Relaxed structures from a DFT study of interstitial H near the interface of HfO2/SiO2 on Si(001)

They can include metastable forms and reference structures, such as a clean host or a free molecule. Learned potentials proposed many of the starting structures, and made any amorphous part.

A periodic cell (H9Hf66O260Si244, charge -1), relaxed in HSE06:
579
Lattice="10.8885 10.8885 0 -10.8885 10.8885 0 1.0762 -0.3654 37.9438" pbc="T T T"
O -8.044 13.615 0.149
O 2.848 13.613 0.149
O -2.576 8.112 0.199
O -2.578 19.002 0.202
Si -1.433 9.264 0.261
Si -6.865 14.735 0.29
Si 4.025 14.736 0.289
Si -1.432 20.151 0.263
Si 1.588 1.727 0.422
Si 1.999 7.052 0.373
Si -6.796 9.389 0.419
Si 4.095 9.389 0.426
Si 1.59 12.615 0.421
Si 1.997 17.94 0.372
Si -3.694 6.973 0.493
Si -3.694 17.862 0.497
Si -1.721 3.571 0.616
Si -3.391 12.683 0.579
Si 7.498 12.682 0.58
Si -1.722 14.461 0.617
Si 0.235 8.145 1.542
Si 0.234 19.033 1.544
Si -8.07 10.94 1.619
Si 2.818 10.941 1.622
Si 3.016 5.459 1.715
Si -5.267 8.193 1.736
Si 5.624 8.192 1.744
Si -2.416 10.902 1.71
Si 8.473 10.901 1.714
Si -5.227 13.666 1.659
Si 5.662 13.667 1.661
Si 3.017 16.349 1.714
Si -2.589 5.385 1.796
Si -2.589 16.274 1.799
Si 0.091 2.761 1.851
Si 0.091 13.65 1.85
Si -1.114 6.793 2.988
Si -9.373 9.534 2.993
Si 1.514 9.533 2.994
Si -3.871 9.571 3.035
Si 7.022 9.571 3.043
Si -6.631 12.266 2.974
Si 4.259 12.267 2.977
Si -1.114 17.683 2.992
Si 1.547 4.159 3.062
Si -6.558 6.804 3.118
Si 4.329 6.8 3.122
Si 1.547 15.048 3.06
Si -1.116 1.292 3.187
Si -3.975 4.11 3.153
Si -1.118 12.181 3.185
Si -3.978 14.997 3.153
Si -2.553 2.709 4.428
Si 0.198 5.488 4.43
Si -7.99 8.192 4.377
Si -2.502 8.164 4.353
Si 2.896 8.19 4.378
Si -5.273 10.914 4.373
Si 5.616 10.915 4.378
Si -7.975 13.627 4.368
Si -2.555 13.596 4.427
Si 2.912 13.63 4.368
Si 0.199 16.377 4.432
Si -2.497 19.052 4.364
Si -5.259 5.471 4.527
Si 5.628 5.466 4.53
Si -10.645 10.836 4.489
Si 0.239 10.835 4.487
Si -6.619 9.546 5.75
Si 4.268 9.544 5.75
Si 1.592 1.373 5.778
Si -1.17 4.093 5.763
Si 4.234 4.079 5.792
Si -3.845 6.842 5.791
Si 1.549 6.845 5.769
Si 7.041 6.835 5.793
Si -1.179 9.496 5.777
Si -3.926 12.252 5.766
Si 1.587 12.262 5.773
Si 6.967 12.254 5.769
Si -1.173 14.981 5.76
Si 4.235 14.975 5.787
Si 1.552 17.736 5.768
Si -1.167 20.387 5.785
Si 0.198 2.729 7.121
Si -2.512 5.454 7.149
Si 2.889 5.469 7.121
Si -5.242 8.197 7.124
Si 0.176 8.158 7.142
Si 5.643 8.191 7.123
Si -7.952 10.908 7.15
Si -2.549 10.884 7.098
Si 2.931 10.909 7.143
Si 8.346 10.887 7.1
Si -5.271 13.615 7.127
Si 0.194 13.618 7.117
Si 5.618 13.623 7.121
Si 2.894 16.364 7.119
Si -2.513 16.337 7.152
Si 0.19 19.048 7.153
Si -1.189 1.363 8.458
Si -3.908 4.09 8.475
Si 1.544 4.114 8.482
Si -6.61 6.815 8.47
Si -1.163 6.808 8.526
Si 4.271 6.808 8.469
Si -9.335 9.533 8.483
Si 1.533 9.534 8.465
Si 7.009 9.548 8.485
Si -3.885 9.555 8.495
Si -6.594 12.27 8.517
Si -1.197 12.251 8.453
Si 4.293 12.274 8.501
Si -3.91 14.969 8.478
Si 1.541 15.008 8.47
Si -1.164 17.699 8.522
Si 2.934 2.784 9.835
Si 5.627 5.446 9.836
Si -5.261 5.451 9.841
Si -7.951 8.182 9.838
Si 2.908 8.183 9.811
Si 0.143 10.874 9.806
Si 5.669 10.919 9.841
Si 11.036 10.866 9.813
Si -2.56 13.595 9.833
Si 8.325 13.603 9.826
Si 2.932 13.678 9.816
Si 0.194 5.443 9.877
Si -2.544 8.182 9.864
Si 8.346 8.179 9.864
Si -5.217 10.921 9.872
Si 0.195 16.334 9.866
Si 1.533 12.278 11.048
Si 1.538 1.374 11.062
Si 4.3 9.537 11.133
Si -1.222 4.079 11.176
Si -3.923 6.82 11.202
Si 1.573 6.825 11.203
Si 6.954 6.817 11.191
Si -6.562 9.535 11.191
Si -1.206 9.546 11.246
Si 9.686 9.542 11.249
Si -1.227 14.977 11.165
Si 4.294 15.001 11.249
Si 1.568 17.719 11.194
Si 4.3 4.112 11.26
Si -3.884 12.266 11.285
Si 7.012 12.252 11.252
Si 0.141 2.64 12.421
Si -7.959 10.961 12.404
Si 2.937 10.978 12.363
Si 0.153 13.556 12.41
Si -2.57 5.462 12.547
Si -2.564 16.355 12.533
Si 2.959 5.528 12.6
Si -5.228 8.181 12.621
Si 0.2 8.181 12.554
Si 5.605 8.194 12.55
Si 5.655 13.618 12.622
Si 2.942 16.411 12.584
Si 0.193 19.048 12.558
Si 8.283 10.844 12.663
Si -2.576 10.861 12.684
Si -5.223 13.649 12.667
Si 1.512 4.043 13.667
Si 1.645 9.614 13.718
Si 1.5 14.951 13.692
Si -9.27 9.594 13.75
Si -1.176 6.817 13.899
Si -6.631 12.206 13.901
Si -1.122 12.228 13.908
Si 4.247 12.209 13.887
Si 9.753 12.182 13.909
Si -1.225 17.729 13.887
Si -6.658 6.922 14.038
Si 4.257 6.936 14.034
Si 6.936 9.436 14.038
Si 6.994 15.006 13.992
Si -3.882 15.067 14.022
Si -3.903 9.484 14.134
Si 2.593 2.517 15.029
Si 0.028 5.176 15.027
Si 2.603 13.42 15.03
Si 0.001 16.111 15.02
Si -2.178 2.961 15.15
Si 0.545 11.088 15.138
Si 0.513 0.171 15.182
Si -7.637 8.779 15.21
Si 3.269 8.793 15.177
Si -5.816 10.406 15.208
Si 5.086 10.404 15.151
Si -2.178 13.886 15.162
Si -5.045 5.761 15.287
Si 5.965 5.921 15.313
H 9.366 9.315 15.256
Si -2.661 7.843 15.44
Si 8.406 8.104 15.438
O 1.523 1.41 15.553
O -1.068 4.084 15.629
O 1.546 12.298 15.575
O -1.057 14.989 15.646
O -3.84 6.764 15.74
O 7.138 6.947 15.686
H 0.807 5.799 16.119
H 0.797 16.727 16.106
O 3.041 3.331 16.365
O 3.058 14.206 16.381
O 0.312 10.269 16.546
H 5.383 10.831 16.549
O -2.714 13.105 16.498
O 8.164 13.097 16.494
H -5.529 10.839 16.606
O 0.37 21.214 16.642
O 5.221 5.501 16.714
O 2.49 8.677 16.656
O 5.142 16.265 16.707
O 2.497 19.55 16.694
O -1.988 8.085 16.933
O -2.042 18.896 17.079
Si 1.286 9.376 17.504
Si 1.309 20.267 17.565
Si 2.612 3.407 17.917
Si 2.608 14.255 17.929
O 6.494 14.426 17.937
O -4.385 14.473 17.906
O -0.843 5.924 17.987
Si -3.009 13.63 17.995
Si 7.885 13.604 17.997
O -0.763 16.807 18.047
O 1.092 4.007 18.07
Si 5.353 4.701 18.093
O 1.096 14.849 18.083
Si 5.329 15.524 18.116
Si -1.095 7.513 18.169
O 0.336 8.258 18.187
Si -1.076 18.389 18.233
O 0.355 19.164 18.258
O -1.64 3.479 18.474
O 2.691 12.771 18.544
O -1.64 14.37 18.492
O 3.854 4.25 18.561
Si -0.368 4.505 18.628
O -8.187 12.821 18.555
O 3.844 15.076 18.615
O -8.86 10.264 18.724
O 1.952 10.258 18.69
Si -0.349 15.373 18.657
O -3.416 12.417 18.963
O 7.514 12.381 18.96
O -4.949 5.576 19.29
O 5.948 5.592 19.312
Si -8.78 11.675 19.508
Si 2.073 11.65 19.506
O -1.858 7.758 19.614
O -1.815 18.6 19.701
O 0.602 1.29 19.883
O 0.579 12.177 19.894
O -4.211 10.098 19.973
O 6.716 10.072 19.987
O -0.167 4.741 20.205
Si -3.345 11.459 20.244
O -0.141 15.574 20.24
Si 7.577 11.435 20.25
O -1.752 11.164 20.444
O 9.17 11.152 20.462
Si -4.507 5.197 20.801
Si -4.504 16.084 20.816
O -7.913 11.528 20.86
O 2.939 11.487 20.856
Si -0.453 1.046 21.051
O -3.065 4.547 21.092
Si -0.486 11.931 21.054
O -3.058 15.443 21.109
Si -1.681 7.994 21.209
Hf -4.881 8.811 21.284
Hf 6.022 8.794 21.292
Si -1.67 18.869 21.277
O -5.605 15.054 21.449
O 5.277 15.065 21.443
O -4.513 6.669 21.503
O 6.372 6.659 21.534
O -0.523 8.952 21.612
O -3.805 12.114 21.64
O 7.103 12.101 21.636
O 3.265 5.781 21.677
O 3.248 16.669 21.678
O -0.552 19.866 21.696
Hf -1.166 4.477 21.814
Hf -1.166 15.355 21.833
O -0.831 2.425 21.898
O -6.722 8.246 21.889
O 4.173 8.247 21.91
O -0.852 13.303 21.914
O -3.029 8.562 22.026
O -1.563 6.584 22.062
O 1.573 7.724 22.149
O 7.853 8.54 22.073
O -1.539 17.464 22.137
O 2.847 3.177 22.182
Si 3.893 4.388 22.204
O 2.852 14.056 22.176
Si 3.886 15.277 22.198
O 1.568 18.626 22.157
O 0.221 0.31 22.331
O 0.17 11.176 22.332
Si 3.03 7.207 22.381
Si 3.024 18.1 22.375
O -5.446 10.263 22.578
O 5.444 10.259 22.573
Hf 3.136 11.943 22.764
Hf -7.748 11.953 22.771
Hf 0.709 9.25 23.125
O 0.392 4.822 23.151
O 0.391 15.7 23.165
Hf 0.722 20.153 23.153
Hf -3.307 6.642 23.316
O -8.262 9.985 23.285
O 2.605 9.978 23.281
Hf -3.311 17.521 23.346
Hf 6.591 11.747 23.516
Hf -4.302 11.751 23.524
O -5.995 12.836 23.576
O 4.897 12.829 23.564
O 1.602 1.846 23.744
O 1.591 12.723 23.724
O -4.414 5.021 23.831
O -4.42 15.897 23.846
Hf -0.437 1.568 23.942
O 3.846 4.616 23.86
O -2.03 4.881 23.944
Hf -0.445 12.444 23.95
O 3.844 15.503 23.854
O -2.478 12.88 24.017
O 8.419 12.889 24.005
O -2.033 15.756 23.979
O 3.356 18.116 24.049
O 3.351 7.223 24.054
O -4.999 7.616 24.052
O 5.884 7.611 24.076
Hf -6.429 9.208 24.127
Hf 4.457 9.203 24.12
Hf 1.849 3.854 24.183
Hf 1.848 14.732 24.184
Hf -0.462 6.05 24.725
O 0.578 7.845 24.658
O -0.243 10.624 24.735
O 10.649 10.637 24.734
Hf -0.462 16.941 24.729
O 0.583 18.737 24.673
O -2.161 7.452 24.779
O -2.161 18.34 24.8
O -4.66 10.168 24.897
O 6.225 10.169 24.895
Hf 5.044 5.927 25.008
Hf -3.385 14.504 25.031
Hf 7.507 14.51 25.016
Hf 5.047 16.819 24.993
O -7.166 11.236 25.087
O 3.717 11.235 25.072
O 0.116 3.083 25.263
O 0.123 13.957 25.267
O 1.374 5.502 25.461
O -4.315 12.577 25.534
O 6.581 12.58 25.522
O 1.377 16.388 25.46
Hf -6.352 13.09 25.713
Hf 4.543 13.087 25.699
O 2.717 3.029 25.903
O 2.721 13.906 25.898
O 5.591 14.908 25.936
Hf 2.159 7.333 26.012
O -7.175 8.788 26.028
O 3.712 8.789 26.024
O -5.302 14.907 25.956
Hf 2.163 18.217 26.015
O -4.19 6.284 26.336
O 6.701 6.279 26.346
O 3.752 6.04 26.519
O -2.275 9.779 26.521
O 8.617 9.781 26.525
O 3.759 16.925 26.513
O -1.103 6.011 26.603
O -1.093 16.9 26.612
Hf -2.585 7.592 26.778
Hf 8.306 7.591 26.792
Hf -0.355 10.44 26.788
Hf 10.536 10.445 26.79
Hf -4.055 10.66 26.756
Hf 6.835 10.659 26.751
O 1.465 0.788 26.865
O -2.9 3.767 26.914
O 1.286 9.134 26.874
Hf -7.861 10.483 26.917
Hf 3.028 10.485 26.909
O 1.461 11.672 26.862
O -2.901 14.652 26.928
O 1.287 20.025 26.878
O -0.953 1.471 27.051
O -0.957 12.354 27.052
Hf 0.94 2.726 27.161
Hf 0.941 13.609 27.163
O 4.698 11.804 27.348
O -6.194 11.808 27.361
O -4.383 8.843 27.567
O 6.508 8.843 27.567
Hf -4.376 4.93 27.899
Hf -4.375 15.817 27.912
O -0.909 7.946 28.017
O -0.91 18.833 28.029
O 1.942 6.914 28.07
O 1.948 17.802 28.071
O -0.5 3.928 28.205
O -3.625 12.039 28.19
O 7.263 12.043 28.183
O -0.498 14.811 28.209
O 2.24 3.8 28.327
O 2.242 14.685 28.324
Hf -2.012 13.396 28.389
Hf 8.875 13.4 28.384
Hf 3.38 5.482 28.501
O -2.86 6.185 28.548
O -5.981 14.589 28.493
O 4.91 14.587 28.477
Hf 3.383 16.367 28.496
O -2.857 17.07 28.557
Hf -0.928 5.872 28.743
Hf -0.925 16.755 28.748
O -5.669 6.413 28.851
O 5.218 6.416 28.854
O -8.11 9.726 28.882
O 2.779 9.727 28.875
O -0.263 10.338 28.871
O 10.627 10.34 28.87
Hf 0.836 8.522 28.976
Hf 0.836 19.41 28.979
Hf -5.293 12.779 29.21
Hf 5.595 12.781 29.202
O 0.922 1.881 29.366
Hf -5.12 8.35 29.394
Hf 5.766 8.354 29.393
O 0.922 12.766 29.364
O -3.589 14.36 29.421
O 7.298 14.364 29.413
O -5.483 10.502 29.661
O 5.403 10.504 29.656
O -7.16 12.409 29.907
O 3.728 12.41 29.899
O 0.176 6.949 30.111
O 0.184 17.832 30.114
Hf 2.356 2.984 30.208
Hf 2.355 13.872 30.206
O -1.619 12.765 30.277
O 9.267 12.767 30.271
O 2.89 5.12 30.383
O -3.511 8.228 30.379
O 7.376 8.231 30.378
O 2.894 16.005 30.379
Hf -7.279 10.381 30.532
Hf 3.606 10.382 30.527
Hf 0.005 11.382 30.585
Hf 10.892 11.384 30.585
O -1.345 4.652 30.764
O -1.344 15.54 30.767
O -6.47 8.498 30.904
O 4.416 8.501 30.903
O 0.91 9.368 30.884
O 0.902 20.256 30.886
O 5.855 13.388 31.247
O -5.033 13.386 31.255
Hf -2.959 14.136 31.408
Hf 7.928 14.137 31.401
O 1.941 0.854 31.61
O 1.944 11.745 31.607
O 1.066 3.694 31.672
O 1.066 14.582 31.672
Si -3.172 8.415 31.944
Si 7.717 8.416 31.943
Si -0.303 4.502 31.977
Si -0.302 15.39 31.979
O 3.514 3.399 32.064
O -3.816 4.928 32.092
Hf 0.276 7.872 32.14
O 3.514 14.286 32.062
O -3.816 15.816 32.096
Hf 0.275 18.759 32.142
O -1.713 7.852 32.194
O -1.713 18.74 32.191
O 2.402 7.223 32.261
O -3.417 9.957 32.331
O 7.471 9.959 32.331
O -1.005 10.988 32.281
O 9.881 10.995 32.28
O 2.403 18.111 32.261
Hf 2.519 5.197 32.464
Si -6.061 13.491 32.518
Si 4.83 13.492 32.515
Hf 2.521 16.085 32.462
O 0.357 5.821 32.616
O -3.066 12.601 32.638
O 7.819 12.603 32.635
O 0.358 16.708 32.619
O -7.679 9.848 32.705
O 3.21 9.849 32.704
O -4.374 7.595 32.761
O 6.514 7.596 32.76
Si -2.471 11.142 32.934
Si 8.415 11.145 32.933
O -6.645 12.014 32.883
O 4.247 12.014 32.88
O 4.735 5.964 32.952
Hf -6.828 7.963 32.965
Hf 4.059 7.965 32.964
Si -8.153 11.368 32.999
Si 2.739 11.37 32.997
O 4.736 16.851 32.951
O -1.107 3.599 33.092
Si -4.505 5.947 33.1
Si 6.383 5.948 33.102
O -1.106 14.487 33.094
O 0.292 8.718 33.933
O -5.463 14.198 33.858
O 5.427 14.198 33.855
O 0.29 19.606 33.934
O 1.914 0.784 34.316
O 1.915 11.677 34.314
O 2.444 5.221 34.423
O 2.445 16.108 34.421
O -3.7 5.844 34.513
O -3.702 16.736 34.516
O -2.622 10.962 34.556
O 8.266 10.965 34.554
Si -0.901 3.44 34.751
O 3.42 7.634 34.819
Si -0.901 14.328 34.753
O 3.42 18.52 34.819
O 0.622 2.884 35.097
O 0.621 13.773 35.099
O -1.629 7.459 35.248
O 3.482 2.523 35.339
O -1.261 4.91 35.303
O -2.094 13.395 35.267
O 3.483 13.414 35.338
O 8.795 13.396 35.267
O -1.264 15.798 35.304
O -1.63 18.348 35.25
Si 2.447 6.471 35.442
Si -0.138 8.139 35.366
Si -5.782 13.675 35.384
Si 5.107 13.677 35.383
Si 2.446 17.358 35.441
Si -0.139 19.027 35.367
Si 1.952 1.947 35.456
Si -2.408 6.061 35.484
O -4.689 12.457 35.517
O 6.2 12.459 35.518
Si 1.953 12.837 35.456
Si -2.409 16.95 35.487
Si -3.077 12.134 35.568
Si 7.812 12.135 35.568
O 0.94 6.994 35.725
O 0.939 17.88 35.724
O -0.093 9.216 36.609
O -5.461 14.675 36.63
O 5.428 14.677 36.629
O -0.092 20.103 36.611
O 1.863 1.249 36.912
O 2.866 5.906 36.906
O 1.867 12.138 36.911
O 2.863 16.792 36.905
O -3.037 6.002 36.977
O -3.038 16.891 36.98
O -2.748 11.682 37.07
O 8.141 11.682 37.07
H -0.172 3.623 37.226
H -5.078 9.597 37.15
H 5.815 9.598 37.158
H -0.172 14.515 37.227
O -6.807 7.896 37.891
O 4.086 7.895 37.895
